Relaxed structures from a DFT study of the aqueous equilibrium [Ag(C6H5N3)(H2O)3]⁺ ⇌ [Ag(C6H4N3)(H2O)] + 2 H2O + H⁺; ligand, in any protonation state: benzotriazole

They can include metastable forms and fragments. Learned potentials proposed many of the starting structures.

A dissolved species (1 Ag, 6 C, 7 H, 3 N and 1 O atoms, charge +1, singlet), relaxed in B3LYP-D4 in a continuum of water:
18
pbc="F F F"
Ag -2.276 1.091 1.481
C 0.634 -1.516 -0.326
C 1.78 -1.717 -1.113
C 2.36 -0.573 -1.64
C 1.829 0.725 -1.4
C 0.699 0.921 -0.623
C 0.103 -0.233 -0.083
N -1.003 -0.407 0.715
N -1.173 -1.674 0.967
N -0.21 -2.347 0.356
H 2.184 -2.714 -1.294
H 3.254 -0.667 -2.26
H 2.332 1.587 -1.843
H 0.283 1.911 -0.431
O -3.605 2.609 2.29
H -3.249 3.027 3.093
H -0.177 -3.364 0.439
H -3.766 3.342 1.671

A dissolved species (1 Ag, 6 C, 9 H, 3 N and 2 O atoms, charge +1, singlet), relaxed in B3LYP-D4 in a continuum of water:
21
pbc="F F F"
Ag -1.495 -1.24 1.587
C 1.415 0.835 -0.879
C 1.756 1.714 -1.92
C 0.692 2.294 -2.593
C -0.663 2.017 -2.254
C -0.997 1.149 -1.227
C 0.075 0.555 -0.537
N 0.109 -0.333 0.509
N 1.346 -0.603 0.815
N 2.137 0.081 0.002
H 2.795 1.924 -2.177
H 0.895 2.986 -3.413
H -1.456 2.506 -2.824
H -2.031 0.928 -0.958
O -3.261 -2.035 2.621
O 0.699 -2.419 3.016
H 0.715 -3.338 2.707
H -4.01 -2.197 2.023
H 1.22 -1.928 2.352
H -3.091 -2.889 3.054
H 3.15 -0.006 0.094

A dissolved species (1 Ag, 6 C, 11 H, 3 N and 3 O atoms, charge +1, singlet), relaxed in B3LYP-D4 in a continuum of water:
24
pbc="F F F"
Ag -1.617 -1.972 -0.166
C 0.87 1.499 0.228
C 1.174 2.809 0.653
C 2.435 3.286 0.34
C 3.381 2.498 -0.374
C 3.099 1.209 -0.8
C 1.818 0.726 -0.481
N 1.17 -0.449 -0.71
N -0.06 -0.403 -0.192
N -0.265 0.746 0.373
H 0.443 3.407 1.2
H 2.72 4.295 0.647
H 4.361 2.927 -0.593
H 3.822 0.603 -1.347
O -3.335 -2.923 -1.47
O -2.872 0.057 1.259
O -2.011 -3.884 1.237
H 1.492 -1.287 -1.195
H -3.709 -2.294 -2.108
H -4.084 -3.177 -0.906
H -3.537 0.415 0.651
H -2.047 0.547 1.044
H -1.87 -4.705 0.739
H -1.377 -3.931 1.97

A dissolved species (1 Ag, 6 C, 7 H, 3 N and 1 O atoms, charge +1, singlet), relaxed in B3LYP-D4 in a continuum of water:
18
pbc="F F F"
Ag -0.455 0.419 -2.828
C 1.23 -0.047 1.104
C 1.084 -0.285 2.481
C -0.214 -0.487 2.924
C -1.331 -0.456 2.042
C -1.183 -0.221 0.685
C 0.13 -0.015 0.225
N 0.633 0.24 -1.03
N 1.929 0.361 -0.971
N 2.3 0.193 0.289
H 1.942 -0.309 3.154
H -0.391 -0.677 3.985
H -2.329 -0.622 2.453
H -2.031 -0.194 -0.002
O -1.647 0.593 -4.638
H -1.449 1.398 -5.147
H -1.507 -0.143 -5.259
H 3.289 0.254 0.533

A dissolved species (1 Ag, 6 C, 9 H, 3 N and 2 O atoms, charge +1, singlet), relaxed in B3LYP-D4 in a continuum of water:
21
pbc="F F F"
Ag -0.498 -2.219 0.385
C 1.156 1.721 -0.386
C 1.019 3.117 -0.462
C -0.241 3.618 -0.169
C -1.329 2.773 0.187
C -1.19 1.396 0.261
C 0.083 0.878 -0.034
N 0.563 -0.411 -0.057
N 1.822 -0.405 -0.391
N 2.191 0.854 -0.59
H 1.855 3.762 -0.735
H -0.408 4.697 -0.211
H -2.297 3.229 0.407
H -2.017 0.737 0.533
O -2.088 -3.682 1.009
O 0.969 -4.293 0.248
H 1.792 -4.072 -0.215
H -2.093 -4.478 0.453
H 0.545 -4.958 -0.318
H -2.988 -3.323 0.946
H 3.154 1.059 -0.861

A dissolved species (1 Ag, 6 C, 11 H, 3 N and 3 O atoms, charge +1, singlet), relaxed in B3LYP-D4 in a continuum of water:
24
pbc="F F F"
Ag -1.618 -1.977 -0.172
C 0.876 1.486 0.248
C 1.187 2.788 0.692
C 2.442 3.272 0.367
C 3.376 2.498 -0.38
C 3.087 1.217 -0.824
C 1.813 0.727 -0.492
N 1.162 -0.445 -0.731
N -0.06 -0.409 -0.191
N -0.255 0.73 0.399
H 0.466 3.375 1.263
H 2.732 4.275 0.687
H 4.352 2.932 -0.608
H 3.801 0.622 -1.395
O -3.278 -2.942 -1.543
O -2.86 0.034 1.287
O -2.09 -3.847 1.26
H 1.476 -1.274 -1.235
H -3.576 -2.339 -2.243
H -4.077 -3.135 -1.026
H -3.523 0.4 0.682
H -2.033 0.523 1.078
H -1.862 -4.681 0.819
H -1.536 -3.832 2.057

A dissolved species with 12 outer waters (1 Ag, 6 C, 33 H, 3 N and 14 O atoms, charge +1, singlet), relaxed in B3LYP-D4 in a continuum of water:
57
pbc="F F F"
Ag -1.393 -0.323 -0.546
C 0.48 2.242 -3.5
C 0.567 2.781 -4.796
C -0.402 2.362 -5.693
C -1.426 1.442 -5.33
C -1.511 0.91 -4.054
C -0.532 1.329 -3.134
N -0.322 1.01 -1.817
N 0.723 1.66 -1.383
N 1.217 2.398 -2.362
H 1.352 3.486 -5.072
H -0.385 2.749 -6.715
H -2.161 1.152 -6.084
H -2.292 0.204 -3.763
O -2.693 -1.412 0.81
O 0.5 -2.33 -0.41
H 0.159 -3.21 -0.117
H -2.873 -2.318 0.442
H 1.127 -2.512 -1.125
H -2.161 -1.543 1.644
H 2.077 2.977 -2.165
O 1.413 1.578 1.351
H 1.192 1.604 0.391
H 1.437 0.613 1.573
O -1.001 2.437 2.417
H -0.134 2.14 2.051
H -1.58 2.573 1.635
O 3.423 -2.303 3.133
H 4.227 -2.308 2.59
H 3.259 -3.239 3.33
O 1.281 -1.085 1.881
H 1.109 -1.547 1.023
H 2.049 -1.542 2.296
O -3.106 -3.883 -0.214
H -3.164 -3.844 -1.181
H -2.213 -4.263 -0.023
O 3.765 2.937 0.984
H 2.964 2.393 1.191
H 4.514 2.328 1.07
O -1.003 -4.303 3.226
H -1.072 -3.316 3.274
H -0.262 -4.534 3.806
O -1.857 0.685 4.305
H -1.595 1.344 3.608
H -2.817 0.781 4.398
O -1.149 -1.602 2.995
H -0.245 -1.382 2.653
H -1.425 -0.827 3.546
O -0.598 -4.642 0.572
H -0.682 -4.586 1.562
H -0.222 -5.514 0.381
O 3.416 3.809 -1.591
H 4.218 3.597 -2.092
H 3.593 3.489 -0.667
O -2.673 2.872 0.2
H -2.211 2.673 -0.629
H -2.903 3.812 0.129

A dissolved species with 12 outer waters (1 Ag, 6 C, 31 H, 3 N and 13 O atoms, charge +1, singlet), relaxed in B3LYP-D4 in a continuum of water:
54
pbc="F F F"
Ag 0.876 1.814 -0.648
C 3.949 -1.232 -0.832
C 5.275 -1.697 -0.845
C 6.259 -0.721 -0.878
C 5.95 0.668 -0.898
C 4.644 1.127 -0.885
C 3.636 0.146 -0.85
N 2.268 0.239 -0.823
N 1.758 -0.962 -0.791
N 2.733 -1.851 -0.801
H 5.509 -2.762 -0.829
H 7.309 -1.024 -0.89
H 6.772 1.387 -0.925
H 4.396 2.19 -0.899
O -0.92 2.945 -0.457
H -1.35 2.915 0.441
H 2.456 -2.86 -0.684
H -1.061 3.861 -0.839
O -1.061 -1.301 -0.764
H -1.54 -0.516 -1.119
H -0.098 -1.136 -0.873
O -1.089 -1.733 1.936
H -1.611 -2.569 1.983
H -1.105 -1.503 0.974
O -2.259 2.711 1.846
H -2.227 3.447 2.476
H -2.118 1.883 2.382
O -2.49 0.94 -1.594
H -2.597 1.021 -2.555
H -1.918 1.698 -1.332
O -2.256 -4.235 1.683
H -3.222 -4.287 1.622
H -1.937 -4.273 0.75
O 1.331 -3.008 2.35
H 2.041 -2.352 2.428
H 0.506 -2.479 2.221
O -1.539 5.281 -1.515
H -1.286 6.054 -0.987
H -2.526 5.208 -1.418
O 1.612 -4.242 -0.118
H 0.691 -4.232 -0.463
H 1.521 -3.899 0.805
O -4.352 2.417 0.011
H -3.703 2.542 0.74
H -3.882 1.818 -0.606
O -4.21 4.886 -1.182
H -4.714 4.852 -2.009
H -4.304 3.982 -0.782
O -1.92 0.465 3.305
H -1.658 -0.357 2.814
H -2.75 0.239 3.751
O -1.11 -4.025 -0.835
H -1.48 -4.431 -1.634
H -1.201 -3.048 -0.959

A dissolved species with 12 outer waters (1 Ag, 6 C, 35 H, 3 N and 15 O atoms, charge +1, singlet), relaxed in B3LYP-D4 in a continuum of water:
60
pbc="F F F"
Ag -0.504 -0.295 -1.011
C 2.095 2.717 0.689
C 2.459 3.83 1.473
C 3.815 4.038 1.662
C 4.795 3.175 1.094
C 4.453 2.079 0.319
C 3.075 1.868 0.126
N 2.358 0.929 -0.547
N 1.059 1.171 -0.409
N 0.867 2.234 0.323
H 1.703 4.487 1.906
H 4.15 4.886 2.263
H 5.85 3.388 1.279
H 5.201 1.416 -0.117
O -1.301 -1.588 -2.826
O -2.732 0.454 -0.163
O -0.496 -2.37 0.383
H 2.663 0.077 -1.101
H -2.131 -1.174 -3.174
H -1.612 -2.409 -2.381
H -2.9 1.236 -0.747
H -2.39 0.822 0.69
H -1.131 -2.944 -0.1
H 0.407 -2.739 0.258
O -1.178 4.109 -0.381
H -1.585 4.426 0.44
H -0.514 3.443 -0.089
O 2.961 -1.319 -1.895
H 2.714 -1.983 -1.21
H 2.317 -1.439 -2.635
O -1.445 1.433 2.049
H -1.042 0.585 2.364
H -0.721 1.861 1.554
O 2.428 -1.014 2.21
H 1.478 -0.956 2.485
H 2.911 -1.262 3.012
O -3.756 -0.577 -3.457
H -4.206 -1.052 -4.172
H -4.136 -0.942 -2.625
O -0.269 -0.948 2.693
H -0.489 -1.527 1.925
H -0.563 -1.432 3.5
O 2.2 -2.882 0.249
H 2.619 -3.723 0.487
H 2.376 -2.263 1.006
O 1.187 -1.627 -3.987
H 1.246 -0.871 -4.591
H 0.263 -1.607 -3.641
O -2.975 2.61 -1.805
H -2.369 3.22 -1.313
H -3.838 3.05 -1.803
O -4.307 -1.568 -0.918
H -5.162 -1.605 -0.464
H -3.796 -0.826 -0.497
O -2.424 -3.516 -1.194
H -2.744 -4.419 -1.336
H -3.221 -2.949 -1.043
O -1.033 -2.236 5.019
H -1.995 -2.342 5.099
H -0.685 -3.14 5.074

A dissolved species with 12 outer waters (1 Ag, 6 C, 35 H, 3 N and 15 O atoms, charge +1, singlet), relaxed in B3LYP-D4 in a continuum of water:
60
pbc="F F F"
Ag -1.657 -0.53 -1.643
C 1.264 1.04 -4.413
C 1.654 1.518 -5.677
C 0.689 1.464 -6.669
C -0.62 0.957 -6.429
C -1.005 0.488 -5.184
C -0.032 0.537 -4.168
N -0.068 0.168 -2.848
N 1.093 0.41 -2.303
N 1.901 0.926 -3.212
H 2.657 1.906 -5.858
H 0.935 1.821 -7.672
H -1.335 0.941 -7.254
H -2.005 0.097 -4.988
O -3.234 -1.161 -0.339
O 1.015 -0.493 0.363
H 0.873 -1.466 0.382
H -2.871 -1.869 0.263
H 1.196 -0.227 -0.565
H -3.435 -0.383 0.26
H 2.864 1.221 -2.908
O -0.84 0.994 1.752
H -0.249 1.532 2.334
H -0.226 0.48 1.176
O 2.048 4.475 2.034
H 2.366 3.89 1.309
H 1.391 5.054 1.619
O 1.031 -2.027 3.497
H 1.58 -1.245 3.321
H 0.109 -1.677 3.557
O -2.157 -2.95 1.328
H -2.613 -3.801 1.531
H -1.214 -3.164 1.137
O -1.611 -1.133 3.343
H -1.359 -0.346 2.799
H -1.863 -1.813 2.671
O 2.779 0.468 2.121
H 3.57 -0.078 2.238
H 2.194 -0.011 1.475
O -4.212 -0.242 3.699
H -3.286 -0.585 3.724
H -4.281 0.356 4.459
O 0.567 -3.118 1.029
H 1.115 -3.88 0.79
H 0.836 -2.855 1.947
O -3.565 0.959 1.255
H -3.906 0.618 2.113
H -2.604 1.095 1.42
O -3.544 -5.256 1.911
H -3.344 -5.604 2.795
H -3.353 -5.994 1.311
O 0.999 2.249 3.383
H 1.296 3.095 2.978
H 1.694 1.61 3.121
O 2.849 2.501 0.202
H 2.943 1.805 0.895
H 1.984 2.315 -0.199
O 4.246 1.787 -2.094
H 4.888 1.087 -1.902
H 3.867 2.041 -1.218

A dissolved species (1 Ag, 6 C, 6 H, 3 N and 1 O atoms, singlet), relaxed in B3LYP-D4 in a continuum of water:
17
pbc="F F F"
Ag 0.294 2.8 0.582
C 0.232 -1.432 1.108
C 0.028 -2.733 0.601
C -0.353 -2.843 -0.728
C -0.531 -1.695 -1.551
C -0.333 -0.411 -1.066
C 0.054 -0.296 0.284
N 0.329 0.781 1.077
N 0.652 0.327 2.299
N 0.604 -0.985 2.348
H 0.164 -3.613 1.233
H -0.523 -3.832 -1.161
H -0.832 -1.836 -2.592
H -0.469 0.472 -1.694
O 0.267 4.919 0.101
H -0.559 5.201 -0.327
H 0.975 5.176 -0.515

A dissolved species (1 Ag, 6 C, 6 H, 3 N and 1 O atoms, singlet), relaxed in B3LYP-D4 in a continuum of water:
17
pbc="F F F"
Ag -1.851 1.855 -1.884
C -0.243 -1.138 0.75
C 0.84 -1.715 1.433
C 2.069 -1.099 1.248
C 2.224 0.047 0.42
C 1.154 0.614 -0.252
C -0.097 -0.003 -0.073
N -1.343 0.287 -0.577
N -2.212 -0.573 -0.127
N -1.575 -1.427 0.664
H 0.716 -2.594 2.067
H 2.948 -1.503 1.754
H 3.218 0.488 0.315
H 1.261 1.494 -0.89
O -2.306 3.358 -3.23
H -2.703 4.087 -2.731
H -2.098 -2.179 1.114

A dissolved species (1 Ag, 6 C, 6 H, 3 N and 1 O atoms, singlet), relaxed in B3LYP-D4 in a continuum of water:
17
pbc="F F F"
Ag 1.785 1.897 1.138
C -1.667 -0.507 0.43
C -2.36 -1.475 -0.327
C -1.704 -2.01 -1.426
C -0.387 -1.602 -1.78
C 0.306 -0.652 -1.044
C -0.358 -0.107 0.073
N 0.007 0.827 0.999
N -1.012 0.981 1.86
N -2.022 0.202 1.547
H -3.371 -1.788 -0.054
H -2.205 -2.763 -2.04
H 0.086 -2.054 -2.656
H 1.317 -0.337 -1.313
O 3.64 3.029 1.221
H 3.57 3.834 1.762
H 4.374 2.524 1.611

A dissolved species (1 Ag, 6 C, 6 H, 3 N and 1 O atoms, singlet), relaxed in B3LYP-D4 in a continuum of water:
17
pbc="F F F"
Ag -1.591 2.651 -0.903
C -0.121 -1.341 -0.278
C 0.764 -2.238 0.342
C 1.674 -1.676 1.224
C 1.711 -0.279 1.488
C 0.835 0.603 0.875
C -0.092 0.044 -0.022
N -1.084 0.612 -0.787
N -1.696 -0.312 -1.471
N -1.137 -1.479 -1.181
H 0.734 -3.309 0.137
H 2.389 -2.325 1.737
H 2.451 0.103 2.194
H 0.854 1.677 1.069
O -2.08 4.66 -0.936
H -1.488 -2.329 -1.625
H -2.123 4.937 -1.863

A dissolved species (1 Ag, 6 C, 6 H, 3 N and 1 O atoms, singlet), relaxed in B3LYP-D4 in a continuum of water:
17
pbc="F F F"
Ag 0.328 2.797 0.572
C 0.198 -1.431 1.115
C -0.01 -2.732 0.61
C -0.364 -2.844 -0.726
C -0.512 -1.698 -1.558
C -0.311 -0.414 -1.074
C 0.049 -0.296 0.283
N 0.319 0.78 1.077
N 0.613 0.329 2.307
N 0.549 -0.982 2.361
H 0.104 -3.611 1.249
H -0.535 -3.833 -1.159
H -0.792 -1.84 -2.605
H -0.423 0.468 -1.709
O 0.35 4.916 0.088
H -0.518 5.255 -0.193
H 0.956 5.136 -0.64

A dissolved species with 12 outer waters (1 Ag, 6 C, 30 H, 3 N and 13 O atoms, singlet), relaxed in B3LYP-D4 in a continuum of water:
53
pbc="F F F"
Ag -2.08 0.193 -1.384
C 0.926 -1.686 -3.797
C 1.513 -1.985 -5.046
C 0.875 -1.491 -6.172
C -0.32 -0.718 -6.08
C -0.906 -0.418 -4.862
C -0.261 -0.917 -3.711
N -0.547 -0.816 -2.383
N 0.4 -1.475 -1.713
N 1.29 -2.007 -2.522
H 2.428 -2.577 -5.114
H 1.292 -1.696 -7.161
H -0.78 -0.354 -7.002
H -1.82 0.174 -4.786
O -3.642 1.26 -0.368
H -3.277 2.169 -0.181
H -3.775 0.843 0.529
O 1.832 0.672 -0.169
H 1.378 -0.076 -0.601
H 1.098 1.239 0.17
O 0.971 0.271 3.912
H 1.698 -0.065 3.313
H 1.133 -0.124 4.781
O -0.275 -2.382 0.798
H -0.943 -3.07 0.659
H -0.027 -2.062 -0.113
O -1.137 -0.192 2.187
H -0.853 -0.996 1.686
H -0.484 -0.097 2.919
O 2.831 -0.509 2.136
H 2.719 -1.47 1.93
H 2.514 -0.056 1.318
O 0.911 2.988 3.281
H 0.955 2.075 3.644
H 0.189 3.432 3.781
O -3.824 0.075 2.036
H -4.164 0.649 2.738
H -2.855 -0.024 2.221
O 2.347 -3.141 1.421
H 1.391 -2.98 1.262
H 2.733 -3.207 0.515
O -0.249 2.118 0.958
H -0.656 1.293 1.321
H 0.188 2.524 1.75
O -2.371 3.574 0.111
H -2.708 4.097 0.854
H -1.559 3.116 0.458
O 3.347 -3.263 -1.178
H 2.64 -2.811 -1.721
H 4.126 -2.693 -1.259
O -1.167 4.325 4.587
H -1.039 4.42 5.544
H -2.009 3.85 4.503

A dissolved species with 12 outer waters (1 Ag, 6 C, 34 H, 3 N and 15 O atoms, singlet), relaxed in B3LYP-D4 in a continuum of water:
59
pbc="F F F"
Ag -2.972 -1.206 -0.061
C 0.873 -2.825 -1.073
C 1.753 -3.556 -1.898
C 1.183 -4.279 -2.934
C -0.223 -4.289 -3.16
C -1.098 -3.577 -2.355
C -0.524 -2.841 -1.299
N -1.066 -2.031 -0.342
N -0.075 -1.557 0.406
N 1.096 -2.008 0.002
H 2.831 -3.546 -1.725
H 1.825 -4.86 -3.601
H -0.616 -4.876 -3.994
H -2.176 -3.578 -2.524
O -0.849 0.909 1.474
O -4.673 0.009 0.521
O -3.358 1.083 2.602
H -0.04 1.475 1.487
H -0.519 0.007 1.231
H -4.715 0.744 -0.157
H -4.314 0.448 1.343
H -2.434 1.075 2.25
H -3.55 2.013 2.797
O 2.94 -2.607 2.069
H 2.424 -2.559 2.889
H 2.298 -2.372 1.352
O -4.431 1.941 -1.292
H -4.748 2.813 -1.012
H -3.442 1.978 -1.207
O 4.636 -0.442 1.654
H 4.119 -1.238 1.92
H 4.086 -0.073 0.924
O 1.445 2.342 1.092
H 2.02 2.845 1.722
H 1.19 2.95 0.363
O 1.784 1.466 -2.606
H 1.397 2.283 -2.221
H 2.204 1.023 -1.832
O 4.657 1.412 3.632
H 4.664 0.722 2.914
H 5.588 1.639 3.774
O -1.726 1.849 -1.012
H -1.387 1.188 -1.667
H -1.481 1.485 -0.127
O 3.138 3.544 2.86
H 2.695 3.871 3.657
H 3.705 2.79 3.17
O -0.636 0.229 -2.937
H 0.285 0.587 -2.86
H -0.563 -0.717 -2.741
O 2.766 0.351 -0.247
H 2.291 1.038 0.286
H 2.238 -0.471 -0.134
O -6.922 -1.604 0.811
H -6.161 -0.988 0.721
H -7.69 -1.027 0.937
O 0.441 3.523 -1.213
H 0.246 4.44 -1.457
H -0.429 3.053 -1.175
